Relaxed surfaces of Hf5B8Cd2 (P-3m1)

Miller indices refer to the conventional cell with roughly a = 3.1 Å, c = 21.3 Å. A slab's termination, or an adsorbate's site, needn't be the most stable one. Unless it was free, the lattice is the bulk crystal's, which may come from another functional.

A (0001) slab (8 B, 2 Cd and 5 Hf atoms), relaxed in r2SCAN:
15
Lattice="3.1464 0 0 -1.5732 2.7249 0 0 0 33.8201" pbc="T T F"
Cd 1.573 0.908 7.463
Hf 0 0 10.015
B 1.573 0.908 11.695
B 0 1.817 11.686
Hf 0 0 13.437
B 1.573 0.908 15.176
B 0 1.817 15.172
Hf 0 0 16.91
B 1.573 0.908 18.648
B 0 1.817 18.644
Hf 0 0 20.383
B 1.573 0.908 22.134
B 0 1.817 22.125
Hf 0 0 23.805
Cd 0 1.817 26.357

A (11-20) slab (56 B, 14 Cd and 35 Hf atoms), relaxed in r2SCAN:
105
Lattice="5.4497 0 0 0 21.3007 0 0 0 24.4392" pbc="T T F"
Hf 0 0 7.44
Hf 0.03 6.6 7.392
Hf 5.42 14.701 7.392
Hf 0.01 3.395 7.459
B 1.846 5.148 7.536
B 3.622 5.162 7.526
B 1.827 16.138 7.526
B 3.604 16.153 7.536
Hf 5.44 17.905 7.459
B 1.86 1.717 7.56
B 3.594 1.72 7.56
Cd 1.788 9.376 7.609
Cd 3.662 11.925 7.609
B 1.855 19.581 7.56
B 3.59 19.584 7.56
Cd 4.577 9.327 8.859
Cd 0.872 11.974 8.859
Hf 2.729 3.448 9.043
Hf 2.72 6.83 9.002
Hf 2.73 14.471 9.002
Hf 2.72 17.853 9.043
Hf 2.725 0 9.052
B 0.902 1.704 9.058
B 4.551 1.704 9.057
B 0.908 5.146 9.066
B 4.551 5.138 9.059
B 0.899 16.163 9.059
B 4.542 16.155 9.066
B 0.898 19.597 9.057
B 4.547 19.597 9.058
B 1.814 1.719 10.647
B 3.639 1.723 10.647
B 1.82 5.191 10.641
B 3.637 5.204 10.639
Hf 0.009 6.85 10.617
Hf 5.44 14.451 10.617
B 1.812 16.097 10.639
B 3.63 16.109 10.641
B 1.811 19.578 10.647
B 3.636 19.582 10.647
Hf 0 0 10.653
Hf 0.003 3.453 10.658
Cd 1.821 9.419 10.683
Cd 3.629 11.882 10.683
Hf 5.447 17.847 10.658
Hf 2.725 0 12.22
B 0.914 1.72 12.22
B 4.539 1.718 12.22
Hf 2.726 3.468 12.22
B 0.914 5.203 12.22
B 4.542 5.196 12.22
Hf 2.729 6.874 12.22
Cd 4.586 9.37 12.22
Cd 0.864 11.931 12.22
Hf 2.721 14.427 12.22
B 0.908 16.105 12.22
B 4.536 16.098 12.22
Hf 2.724 17.833 12.22
B 0.911 19.582 12.22
B 4.536 19.581 12.22
Hf 0 0 13.786
B 1.814 1.719 13.792
B 3.639 1.723 13.793
Hf 0.003 3.453 13.781
B 1.82 5.191 13.798
B 3.637 5.204 13.8
Hf 0.009 6.85 13.823
Cd 1.821 9.419 13.756
Cd 3.629 11.882 13.756
Hf 5.44 14.451 13.823
B 1.812 16.097 13.8
B 3.63 16.109 13.798
Hf 5.447 17.847 13.781
B 1.811 19.578 13.793
B 3.636 19.582 13.792
Hf 2.725 0 15.387
B 0.902 1.704 15.381
B 4.551 1.704 15.382
Hf 2.729 3.448 15.397
B 0.908 5.146 15.374
B 4.551 5.138 15.38
Hf 2.72 6.83 15.437
Hf 2.73 14.471 15.437
B 0.899 16.163 15.38
B 4.542 16.155 15.374
Hf 2.72 17.853 15.397
B 0.898 19.597 15.382
B 4.547 19.597 15.381
Cd 4.577 9.327 15.581
Cd 0.872 11.974 15.581
Cd 1.788 9.376 16.83
Cd 3.662 11.925 16.83
B 1.86 1.717 16.88
B 3.594 1.72 16.879
B 1.846 5.148 16.904
B 3.622 5.162 16.913
B 1.827 16.138 16.913
B 3.604 16.153 16.904
B 1.855 19.581 16.879
B 3.59 19.584 16.88
Hf 0 0 16.999
Hf 0.01 3.395 16.98
Hf 0.03 6.6 17.047
Hf 5.42 14.701 17.047
Hf 5.44 17.905 16.98

A (11-21) slab (56 B, 14 Cd and 35 Hf atoms), relaxed in r2SCAN with the first 41 atoms held:
105
Lattice="5.4497 0 0 2.7249 21.3587 0 0 0 25.7998" pbc="T T F"
B 4.541 15.687 10.946
B 6.358 15.696 10.947
Hf 2.725 17.428 11.075
B 4.541 19.161 11.203
B 6.358 19.163 11.203
Hf 2.725 20.895 11.331
B 1.817 1.269 11.459
B 3.633 1.271 11.459
Hf 5.45 3.004 11.587
B 1.817 4.735 11.715
B 3.633 4.745 11.716
Hf 5.45 6.413 11.839
Cd 1.817 8.921 12.024
Cd 3.633 11.395 12.207
Hf 5.45 13.903 12.392
B 3.633 15.581 12.516
B 7.266 15.571 12.515
Hf 5.45 17.312 12.644
B 3.633 19.047 12.772
B 7.266 19.045 12.772
Hf 5.45 20.779 12.9
B 0.908 1.155 13.028
B 4.541 1.153 13.028
Hf 2.725 2.888 13.156
B 0.908 4.629 13.285
B 4.541 4.619 13.284
Hf 2.725 6.297 13.408
Cd 4.541 8.805 13.593
Cd 6.358 11.279 13.776
Hf 2.725 13.787 13.961
B 4.541 15.455 14.084
B 6.358 15.465 14.085
Hf 2.725 17.196 14.213
B 4.541 18.929 14.341
B 6.358 18.931 14.341
Hf 2.725 20.663 14.469
B 1.817 1.037 14.597
B 3.633 1.039 14.597
Hf 5.45 2.772 14.725
B 1.817 4.503 14.853
B 3.633 4.513 14.854
Hf 2.707 14.523 7.607
Cd 6.503 11.743 7.724
B 4.556 15.957 7.84
B 6.329 15.964 7.845
Hf 2.719 17.729 7.902
B 4.584 19.401 8.128
B 6.314 19.403 8.128
Hf 2.726 21.134 8.139
B 1.862 1.483 8.383
B 3.592 1.486 8.384
Hf 5.458 3.177 8.41
B 1.846 4.914 8.614
B 3.622 4.931 8.605
Hf 5.484 6.372 8.559
Cd 1.918 9.092 8.754
Cd 3.724 11.658 8.887
Hf 5.457 14.193 9.202
B 3.627 15.87 9.368
B 7.27 15.864 9.373
Hf 5.447 17.562 9.474
B 3.625 19.304 9.619
B 7.274 19.305 9.62
Hf 5.45 21.013 9.742
B 0.902 1.362 9.873
B 4.551 1.363 9.872
Hf 2.729 3.109 9.987
B 0.905 4.812 10.141
B 4.551 4.806 10.132
Cd 4.652 8.988 10.119
Hf 2.719 6.492 10.196
Cd 6.363 11.494 10.724
Hf 2.722 14.042 10.79
Hf 5.453 6.158 15.01
Cd 1.812 8.706 15.075
Hf 5.456 13.708 15.604
Cd 3.522 11.212 15.68
B 3.624 15.394 15.668
B 7.27 15.388 15.659
Hf 5.446 17.091 15.813
B 3.624 18.837 15.928
B 7.273 18.838 15.926
Hf 5.449 20.545 16.058
B 0.901 0.895 16.18
B 4.55 0.896 16.18
Hf 2.727 2.638 16.325
B 0.905 4.336 16.427
B 4.547 4.33 16.432
Hf 2.717 6.007 16.598
Cd 4.451 8.542 16.913
Cd 6.256 11.108 17.046
Hf 2.691 13.828 17.24
B 4.552 15.269 17.195
B 6.328 15.286 17.185
Hf 2.717 17.023 17.39
B 4.583 18.714 17.416
B 6.313 18.717 17.417
B 1.861 0.797 17.672
B 3.591 0.799 17.672
Hf 2.724 20.424 17.66
Hf 5.455 2.471 17.898
B 1.845 4.236 17.955
B 3.619 4.243 17.96
Cd 1.672 8.457 18.076
Hf 5.468 5.677 18.193

A (10-14) slab (40 B, 10 Cd and 25 Hf atoms), relaxed in r2SCAN:
75
Lattice="3.1464 0 0 0 23.9273 0 0 0 28.1238" pbc="T T F"
Hf 0 5.914 7.522
B 1.573 4.265 7.781
Hf 1.573 1.842 8.506
B 0 3.778 8.461
B 0 0.039 8.6
Cd 1.573 10.98 9.064
Cd 1.573 7.979 9.19
B 1.573 23.463 9.232
Hf 0 21.507 9.279
B 1.573 19.702 9.357
Hf 1.573 17.228 10.024
B 0 19.18 9.977
B 0 2.986 10.095
Hf 1.573 4.91 10.063
B 0 15.403 10.084
Hf 0 13.01 10.729
B 1.573 14.884 10.697
B 1.573 2.576 10.903
B 1.573 22.609 10.884
Hf 0 0.632 10.964
Cd 0 9.686 11.308
B 0 18.302 11.623
Hf 1.573 20.245 11.706
B 0 22.176 11.677
Cd 0 6.712 11.94
B 1.573 13.98 12.354
Hf 0 15.93 12.445
B 1.573 17.865 12.415
Hf 0 3.632 12.503
B 1.573 1.751 12.551
B 0 13.538 13.139
Hf 1.573 11.636 13.161
B 0 21.34 13.299
Hf 1.573 23.296 13.332
B 0 1.336 13.358
Cd 1.573 8.531 13.739
B 1.573 17.021 14.037
Hf 0 18.962 14.062
B 1.573 20.904 14.086
Cd 1.573 5.466 14.385
B 0 12.662 14.766
Hf 1.573 14.628 14.792
B 0 16.585 14.825
B 0 0.459 14.985
Hf 1.573 2.361 14.963
Hf 0 10.366 15.621
B 1.573 12.246 15.573
B 1.573 20.06 15.708
Hf 0 21.995 15.678
B 1.573 0.018 15.77
Cd 0 7.285 16.184
B 0 15.749 16.447
Hf 1.573 17.68 16.418
B 0 19.623 16.501
Cd 0 4.312 16.816
B 1.573 11.421 17.221
Hf 0 13.365 17.16
B 1.573 15.315 17.24
Hf 0 0.987 17.395
B 1.573 23.041 17.427
B 0 11.012 18.028
B 0 22.522 18.04
Hf 1.573 9.087 18.061
B 0 18.745 18.146
Hf 1.573 20.696 18.1
Hf 0 16.418 18.845
B 1.573 18.223 18.767
Cd 1.573 6.019 18.934
B 1.573 14.462 18.891
Cd 1.573 3.017 19.059
B 0 13.959 19.523
Hf 1.573 12.156 19.618
B 0 10.219 19.662
B 1.573 9.733 20.342
Hf 0 8.083 20.602

A (01-14) slab (40 B, 10 Cd and 25 Hf atoms), relaxed in r2SCAN with the first 30 atoms held:
75
Lattice="3.1464 0 0 0 23.9273 0 0 0 27.2383" pbc="T T F"
Hf 1.573 14.065 11.466
B 0 15.968 11.513
Hf 1.573 1.854 11.593
B 0 3.813 11.61
B 0 23.821 11.576
Cd 0 11.413 11.803
Cd 1.573 8.791 12.124
B 1.573 16.39 12.317
Hf 0 18.35 12.334
B 1.573 4.236 12.414
B 1.573 20.31 12.351
Hf 0 6.139 12.461
B 0 0.719 13.194
B 0 20.726 13.159
Hf 1.573 22.686 13.176
Hf 0 15.306 13.892
B 1.573 17.209 13.938
B 1.573 1.135 14.001
Hf 0 3.095 14.018
B 1.573 5.054 14.036
Cd 1.573 12.654 14.229
Cd 0 10.032 14.55
B 0 17.632 14.742
B 0 5.477 14.84
Hf 1.573 19.591 14.76
B 0 21.552 14.777
Hf 1.573 7.38 14.887
Hf 0 0 15.602
B 1.573 1.96 15.619
B 1.573 21.967 15.585
B 1.573 18.057 7.748
B 0 18.282 8.193
Hf 1.573 20.347 8.33
B 0 22.132 8.461
Hf 0 12.924 8.99
B 1.573 22.62 9.097
Hf 0 0.634 9.178
Cd 1.573 10.181 9.186
B 1.573 14.616 9.189
B 1.573 2.488 9.273
Cd 0 7.548 9.601
B 0 2.982 9.907
B 0 15.121 9.875
Hf 1.573 17.077 9.879
B 0 19.095 9.893
Hf 1.573 4.842 10.051
B 1.573 19.503 10.704
Hf 0 21.457 10.783
B 1.573 23.425 10.758
B 0 2.389 16.424
Hf 1.573 4.336 16.408
Hf 1.573 16.57 16.358
B 0 18.47 16.374
B 0 6.284 16.484
Cd 0 13.892 16.715
Cd 1.573 11.319 17.123
Hf 0 20.871 17.145
B 1.573 18.901 17.172
B 1.573 22.803 17.219
B 1.573 6.715 17.28
Hf 0 8.634 17.294
Hf 1.573 1.277 17.993
B 0 23.232 18.012
B 0 3.216 18.113
Hf 0 17.872 18.733
B 1.573 3.71 18.759
Hf 0 5.552 18.864
B 1.573 7.522 18.924
B 1.573 19.743 18.864
Cd 1.573 15.166 19.235
B 0 20.233 19.483
Hf 1.573 22.029 19.528
B 0 8.06 19.572
Cd 0 12.522 19.684
Hf 1.573 9.742 19.815

A (11-23) slab (56 B, 14 Cd and 35 Hf atoms), relaxed in r2SCAN with the first 43 atoms held:
105
Lattice="5.4497 0 0 2.7249 21.8173 0 0 0 27.199" pbc="T T F"
Cd 6.358 10.588 11.564
B 1.817 3.728 11.655
B 3.633 3.738 11.657
B 3.633 18.42 11.688
B 7.266 18.418 11.687
Hf 5.45 5.371 12.019
Hf 2.725 13.043 12.108
Hf 5.45 20.116 12.064
B 3.633 21.814 12.44
B 7.266 21.812 12.439
B 4.541 14.676 12.47
B 6.358 14.686 12.472
Cd 1.817 7.826 12.563
Hf 2.725 1.693 12.816
Hf 2.725 16.381 12.847
Cd 3.633 10.248 13.1
B 0.908 3.397 13.193
B 4.541 3.388 13.191
B 4.541 18.077 13.223
B 6.358 18.079 13.224
Hf 2.725 5.031 13.555
Hf 5.45 12.703 13.644
Hf 2.725 19.775 13.599
B 1.817 14.336 14.006
B 3.633 14.346 14.008
B 4.541 21.472 13.975
B 6.358 21.473 13.976
Cd 4.541 7.486 14.099
Hf 5.45 1.352 14.352
Hf 5.45 16.041 14.383
Cd 6.358 9.907 14.636
B 1.817 3.048 14.727
B 3.633 3.057 14.729
B 3.633 17.739 14.76
B 7.266 17.737 14.759
Hf 5.45 4.69 15.091
Hf 5.45 19.435 15.135
Hf 2.725 12.363 15.18
B 4.541 13.996 15.542
B 6.358 14.005 15.544
B 3.633 21.133 15.512
B 7.266 21.131 15.511
Cd 1.817 7.145 15.635
Hf 5.49 14.362 7.504
B 3.625 15.726 7.9
B 7.294 15.737 7.904
Hf 5.451 17.49 8.221
Cd 6.511 11.351 8.567
B 3.595 19.113 8.68
B 7.312 19.109 8.679
Hf 5.45 20.819 8.942
Hf 2.751 13.805 9.024
B 0.865 0.674 9.435
B 4.587 0.671 9.432
B 4.557 15.44 9.408
B 6.365 15.449 9.414
Cd 2.038 8.604 9.562
Hf 2.727 2.358 9.707
Hf 2.733 17.095 9.743
Cd 3.779 10.973 9.833
B 4.552 18.797 10.145
B 6.354 18.797 10.144
B 0.883 4.065 10.171
B 4.567 4.064 10.172
Hf 2.718 5.53 10.321
Hf 5.452 13.434 10.546
Hf 2.727 20.473 10.505
Cd 4.713 8.083 10.625
B 1.826 0.331 10.884
B 3.625 0.33 10.884
B 3.639 15.046 10.938
B 7.272 15.041 10.937
Hf 5.449 2.05 11.249
Hf 5.452 16.739 11.327
Hf 2.722 0.995 15.872
Hf 2.725 15.683 15.95
B 0.902 2.692 16.262
B 4.536 2.688 16.261
B 4.549 17.403 16.315
B 6.349 17.403 16.315
Cd 3.461 9.65 16.574
Hf 2.723 4.3 16.653
Hf 2.723 19.078 16.694
Hf 5.456 12.204 16.878
B 1.842 13.668 17.028
B 3.608 13.67 17.027
B 4.546 20.754 17.055
B 6.348 20.753 17.054
Cd 4.395 6.76 17.366
Hf 5.442 0.639 17.456
Hf 5.448 15.375 17.492
Cd 6.137 9.13 17.637
B 1.809 2.284 17.785
B 3.618 2.294 17.791
B 3.587 17.062 17.767
B 7.31 17.059 17.764
Hf 5.424 3.928 18.175
Hf 5.449 18.732 18.257
B 3.588 20.442 18.52
B 7.304 20.437 18.519
Cd 1.663 6.383 18.632
Hf 2.723 0.243 18.978
B 0.88 1.996 19.295
B 4.55 2.007 19.299
Hf 2.684 3.371 19.695

A (11-22) slab (56 B, 14 Cd and 35 Hf atoms), relaxed in r2SCAN with the first 41 atoms held:
105
Lattice="5.4497 0 0 0 21.5318 0 0 0 26.7206" pbc="T T F"
B 0.908 15.225 11.226
B 4.541 15.216 11.225
Hf 0 5.902 11.439
Hf 2.725 16.943 11.48
B 0.908 18.664 11.734
B 4.541 18.662 11.734
Cd 1.817 8.39 11.806
Hf 2.725 20.382 11.988
B 0.908 0.571 12.242
B 4.541 0.569 12.242
Cd 3.633 10.843 12.169
Hf 2.725 2.29 12.496
Hf 0 13.331 12.536
B 4.541 4.007 12.749
B 0.908 4.017 12.751
B 1.817 14.986 12.781
B 3.633 14.996 12.782
Hf 2.725 5.672 12.995
Hf 0 16.713 13.036
B 1.817 18.432 13.29
B 3.633 18.434 13.29
Cd 4.541 8.16 13.363
Hf 0 20.152 13.544
Cd 0.908 10.614 13.725
B 1.817 0.339 13.798
B 3.633 0.341 13.798
Hf 0 2.06 14.052
Hf 2.725 13.101 14.093
B 1.817 3.778 14.306
B 3.633 3.787 14.307
B 0.908 14.766 14.339
B 4.541 14.756 14.337
Hf 0 5.442 14.552
Hf 2.725 16.483 14.592
B 0.908 18.204 14.846
B 4.541 18.202 14.846
Cd 1.817 7.93 14.919
Hf 2.725 19.923 15.1
Cd 3.633 10.384 15.282
B 0.908 0.111 15.354
B 4.541 0.109 15.354
Cd 1.152 11.586 7.729
Hf 2.715 14.329 7.793
B 4.563 15.732 8.146
B 0.886 15.741 8.151
Hf 2.72 17.489 8.337
B 0.865 19.14 8.686
B 4.585 19.137 8.687
Cd 2.143 8.977 8.819
Cd 3.816 11.401 8.841
Hf 2.726 20.862 8.824
B 0.864 1.027 9.195
B 4.586 1.026 9.192
Hf 2.729 2.723 9.344
Hf 0.02 13.869 9.369
B 0.885 4.464 9.688
B 4.57 4.462 9.693
Hf 2.723 5.932 9.743
B 1.825 15.516 9.668
B 3.632 15.524 9.663
Cd 4.793 8.489 9.785
Hf 0 17.202 9.895
B 1.824 18.927 10.167
B 3.625 18.927 10.166
Hf 0 20.625 10.413
B 1.826 0.789 10.666
B 3.625 0.789 10.667
Cd 0.899 11.077 10.705
Hf 5.449 2.528 10.91
Hf 2.726 13.591 10.942
B 1.821 4.209 11.187
B 3.628 4.223 11.191
Hf 2.723 1.816 15.594
Hf 0.013 12.896 15.721
B 0.903 3.539 15.862
B 4.536 3.534 15.861
B 1.825 14.57 15.901
B 3.629 14.576 15.908
Hf 2.728 5.175 16.132
Hf 5.448 16.256 16.181
B 1.824 17.992 16.422
B 3.624 17.991 16.423
Cd 4.451 7.727 16.655
Hf 5.448 19.687 16.679
Cd 0.911 10.178 16.93
B 1.822 21.382 16.922
B 3.623 21.381 16.921
Hf 5.442 1.579 17.198
Hf 2.7 12.88 17.339
B 1.81 3.244 17.408
B 3.619 3.254 17.413
B 0.888 14.347 17.415
B 4.556 14.33 17.421
Hf 5.426 4.922 17.676
Hf 2.72 16.068 17.746
B 0.863 17.763 17.898
B 4.584 17.757 17.896
Cd 1.701 7.395 17.976
Hf 2.725 19.453 18.266
B 0.864 21.178 18.405
B 4.58 21.175 18.403
Hf 2.723 1.297 18.745
B 0.88 3.069 18.934
B 4.552 3.083 18.935
Hf 2.682 4.468 19.234

A (11-24) slab (56 B, 14 Cd and 35 Hf atoms), relaxed in r2SCAN with the first 45 atoms held:
105
Lattice="5.4497 0 0 0 22.2108 0 0 0 27.9597" pbc="T T F"
Hf 2.725 1.106 11.947
Hf 2.725 12.478 12.026
B 1.817 17.869 11.978
B 3.633 17.87 11.979
Cd 1.817 7.242 12.12
B 0.908 2.78 12.442
B 4.541 2.771 12.439
B 0.908 14.091 12.503
B 4.541 14.082 12.5
Hf 0 19.536 12.471
Cd 3.633 9.621 12.823
Hf 2.725 4.384 12.916
Hf 2.725 15.757 12.995
B 1.817 21.203 12.963
B 3.633 21.204 12.964
Hf 0 0.66 13.456
Hf 0 12.032 13.535
B 0.908 17.425 13.488
B 4.541 17.423 13.487
Cd 4.541 6.796 13.628
B 1.817 2.325 13.948
B 3.633 2.334 13.951
B 1.817 13.636 14.009
B 3.633 13.646 14.012
Hf 2.725 19.091 13.98
Cd 0.908 9.175 14.331
Hf 0 3.939 14.425
Hf 0 15.311 14.504
B 0.908 20.759 14.473
B 4.541 20.757 14.472
Hf 2.725 0.214 14.965
Hf 2.725 11.586 15.044
B 1.817 16.977 14.996
B 3.633 16.979 14.996
Cd 1.817 6.35 15.137
B 0.908 1.889 15.46
B 4.541 1.879 15.457
B 0.908 13.2 15.52
B 4.541 13.191 15.518
Hf 0 18.645 15.489
Cd 3.633 8.729 15.84
Hf 2.725 3.493 15.933
Hf 2.725 14.865 16.012
B 1.817 20.311 15.981
B 3.633 20.313 15.981
Hf 0.033 14.14 7.506
B 3.619 15.444 8.016
B 1.848 15.455 8.027
Cd 0.88 11.169 8.303
Hf 0.003 17.189 8.461
Hf 2.757 13.439 9
B 1.862 18.765 9.026
B 3.595 18.77 9.026
Hf 0.003 20.455 9.409
B 0.916 15.063 9.506
B 4.557 15.058 9.501
Cd 3.714 10.508 9.766
Hf 2.732 16.684 9.952
B 1.863 22.085 10.016
B 3.588 22.086 10.017
Hf 0.004 1.527 10.405
Hf 5.443 12.966 10.495
B 0.904 18.353 10.467
B 4.552 18.354 10.467
Cd 4.629 7.678 10.633
Hf 2.727 19.998 10.944
B 1.848 3.199 10.986
B 3.605 3.197 10.982
B 1.821 14.548 10.994
B 3.637 14.554 10.996
Hf 5.445 4.647 11.215
Cd 0.996 10.059 11.217
B 0.9 21.643 11.439
B 4.551 21.643 11.437
Hf 0.004 16.217 11.503
B 0.899 16.539 16.522
B 4.549 16.539 16.521
Hf 5.446 21.964 16.457
Cd 4.454 5.911 16.743
Hf 0.004 11.324 16.745
B 1.812 1.417 16.963
B 3.629 1.422 16.966
B 1.844 12.774 16.978
B 3.602 12.772 16.973
Hf 2.723 18.184 17.015
Cd 0.821 8.293 17.327
Hf 0.007 3.005 17.465
B 0.897 19.827 17.493
B 4.546 19.828 17.493
Hf 5.446 14.443 17.555
B 1.862 16.095 17.942
B 3.586 16.096 17.944
Hf 2.718 21.498 18.008
Cd 1.736 5.463 18.194
B 0.892 0.913 18.459
B 4.534 0.908 18.453
Hf 5.446 17.726 18.55
B 1.854 19.411 18.934
B 3.588 19.417 18.934
Hf 2.693 2.531 18.96
Hf 5.446 20.993 19.499
Cd 4.57 4.802 19.656
B 1.83 0.527 19.944
B 3.602 0.516 19.933
Hf 5.416 1.83 20.453

A (11-22) slab (56 B, 14 Cd and 35 Hf atoms), relaxed in r2SCAN with the first 41 atoms held:
105
Lattice="5.4497 0 0 0 21.5318 0 0 0 27.088" pbc="T T F"
Hf 0 5.902 11.439
Hf 2.725 16.943 11.48
B 0.908 18.664 11.734
B 4.541 18.662 11.734
Cd 1.817 8.39 11.806
Hf 2.725 20.382 11.988
B 0.908 0.571 12.242
B 4.541 0.569 12.242
Cd 3.633 10.843 12.169
Hf 2.725 2.29 12.496
Hf 0 13.331 12.536
B 4.541 4.007 12.749
B 0.908 4.017 12.751
B 1.817 14.986 12.781
B 3.633 14.996 12.782
Hf 2.725 5.672 12.995
Hf 0 16.713 13.036
B 1.817 18.432 13.29
B 3.633 18.434 13.29
Cd 4.541 8.16 13.363
Hf 0 20.152 13.544
Cd 0.908 10.614 13.725
B 1.817 0.339 13.798
B 3.633 0.341 13.798
Hf 0 2.06 14.052
Hf 2.725 13.101 14.093
B 1.817 3.778 14.306
B 3.633 3.787 14.307
B 0.908 14.766 14.339
B 4.541 14.756 14.337
Hf 0 5.442 14.552
Hf 2.725 16.483 14.592
B 0.908 18.204 14.846
B 4.541 18.202 14.846
Cd 1.817 7.93 14.919
Hf 2.725 19.923 15.1
Cd 3.633 10.384 15.282
B 0.908 0.111 15.354
B 4.541 0.109 15.354
Hf 2.725 1.83 15.608
Hf 0 12.871 15.649
Cd 1.149 11.646 7.696
Hf 2.734 14.307 7.809
B 4.569 15.715 8.147
B 0.892 15.719 8.154
Hf 2.723 17.482 8.334
B 0.868 19.133 8.686
B 4.586 19.13 8.685
Hf 2.725 20.86 8.824
Cd 3.809 11.32 9.032
B 0.867 1.027 9.193
B 4.587 1.022 9.192
Hf 2.733 2.717 9.346
Hf 0.019 13.848 9.393
B 0.89 4.472 9.686
B 4.573 4.455 9.694
B 1.828 15.51 9.666
B 3.637 15.521 9.665
Hf 2.756 5.913 9.768
Hf 0.004 17.198 9.891
Cd 4.508 8.584 10.104
B 1.826 18.925 10.166
B 3.627 18.924 10.165
Hf 0.001 20.623 10.409
B 1.826 0.787 10.667
B 3.626 0.786 10.668
Cd 0.992 11.023 10.654
Hf 0.003 2.526 10.91
Hf 2.729 13.595 10.959
B 1.823 4.207 11.187
B 3.632 4.214 11.196
B 0.913 15.235 11.223
B 4.545 15.228 11.219
B 0.905 3.545 15.869
B 4.537 3.538 15.865
B 1.818 14.56 15.892
B 3.627 14.567 15.902
Hf 2.721 5.178 16.13
Hf 5.447 16.247 16.178
Cd 4.458 7.75 16.434
B 1.823 17.987 16.42
B 3.624 17.986 16.421
Hf 5.449 19.682 16.679
B 1.823 21.381 16.923
B 3.624 21.38 16.922
Cd 0.941 10.19 16.984
Hf 5.446 1.575 17.197
Hf 2.694 12.86 17.32
B 1.812 3.253 17.423
B 3.622 3.263 17.422
B 0.877 14.319 17.394
B 4.559 14.301 17.402
Hf 5.431 4.926 17.695
Hf 2.716 16.057 17.742
B 4.582 17.746 17.895
B 0.863 17.751 17.896
Cd 1.641 7.453 18.056
Hf 2.724 19.445 18.264
B 0.864 21.175 18.403
B 4.582 21.172 18.403
Hf 2.727 1.292 18.754
B 0.88 3.058 18.941
B 4.558 3.055 18.934
Hf 2.716 4.466 19.279
Cd 4.3 7.128 19.392

A (11-23) slab (56 B, 14 Cd and 35 Hf atoms), relaxed in r2SCAN with the first 47 atoms held:
105
Lattice="5.4497 0 0 2.7249 21.8173 0 0 0 28.2869" pbc="T T F"
Hf 2.725 1.693 11.824
Hf 2.725 16.381 11.855
Cd 3.633 10.248 12.108
B 0.908 3.397 12.201
B 4.541 3.388 12.199
B 4.541 18.077 12.231
B 6.358 18.079 12.232
Hf 2.725 5.031 12.563
Hf 2.725 19.775 12.608
Hf 5.45 12.703 12.652
B 1.817 14.336 13.014
B 3.633 14.346 13.016
B 4.541 21.472 12.983
B 6.358 21.473 12.984
Cd 4.541 7.486 13.107
Hf 5.45 1.352 13.36
Hf 5.45 16.041 13.391
Cd 6.358 9.907 13.644
B 1.817 3.048 13.735
B 3.633 3.057 13.737
B 3.633 17.739 13.768
B 7.266 17.737 13.767
Hf 5.45 4.69 14.099
Hf 5.45 19.435 14.143
Hf 2.725 12.363 14.188
B 4.541 13.996 14.55
B 3.633 21.133 14.52
B 7.266 21.131 14.519
Cd 1.817 7.145 14.643
B 6.358 14.005 14.552
Hf 2.725 1.012 14.896
Hf 2.725 15.7 14.927
Cd 3.633 9.567 15.18
B 0.908 2.717 15.273
B 4.541 2.707 15.271
B 4.541 17.397 15.303
B 6.358 17.399 15.304
Hf 2.725 4.35 15.635
Hf 5.45 12.022 15.724
Hf 2.725 19.095 15.679
B 1.817 13.655 16.086
B 3.633 13.665 16.088
B 4.541 20.791 16.055
B 6.358 20.793 16.056
Cd 4.541 6.805 16.179
Hf 5.45 0.672 16.431
Hf 5.45 15.36 16.463
Cd 6.621 11.368 7.781
Hf 2.717 14.041 7.991
B 4.566 15.404 8.448
B 6.336 15.412 8.447
Hf 2.722 17.159 8.759
Cd 3.8 11.006 9.085
B 4.584 18.768 9.225
B 6.318 18.772 9.224
Hf 2.725 20.483 9.49
Hf 5.47 13.459 9.553
B 3.633 15.101 9.943
B 7.274 15.094 9.944
B 1.863 0.331 9.982
B 3.587 0.334 9.984
Hf 5.456 2.013 10.26
Hf 5.45 16.756 10.293
Cd 6.441 10.496 10.633
B 1.849 3.711 10.721
B 3.611 3.725 10.718
B 3.626 18.456 10.688
B 7.275 18.455 10.689
Hf 5.479 5.17 10.888
Hf 2.721 13.075 11.092
Hf 5.45 20.129 11.054
Cd 1.855 7.755 11.386
B 3.625 21.804 11.431
B 7.275 21.804 11.43
B 4.542 14.69 11.473
B 6.36 14.699 11.476
B 1.815 2.354 16.811
B 3.633 2.363 16.814
Cd 6.32 9.298 16.901
B 3.624 17.066 16.857
B 7.275 17.067 16.856
Hf 5.454 3.978 17.195
Hf 5.449 18.741 17.233
Hf 2.696 11.883 17.399
B 4.563 13.328 17.569
B 6.326 13.342 17.566
B 3.625 20.415 17.598
B 7.273 20.414 17.599
Cd 1.734 6.557 17.654
Hf 2.724 0.297 17.994
Hf 2.719 15.04 18.027
B 0.9 1.959 18.343
B 4.541 1.952 18.344
B 4.587 16.718 18.303
B 6.312 16.722 18.305
Hf 2.705 3.594 18.734
Hf 2.725 18.387 18.797
B 4.582 20.098 19.063
B 6.315 20.102 19.062
Cd 4.375 6.047 19.202
Hf 2.728 21.711 19.528
B 1.839 1.641 19.84
B 3.608 1.649 19.839
Hf 5.458 3.012 20.296
Cd 1.554 5.685 20.506
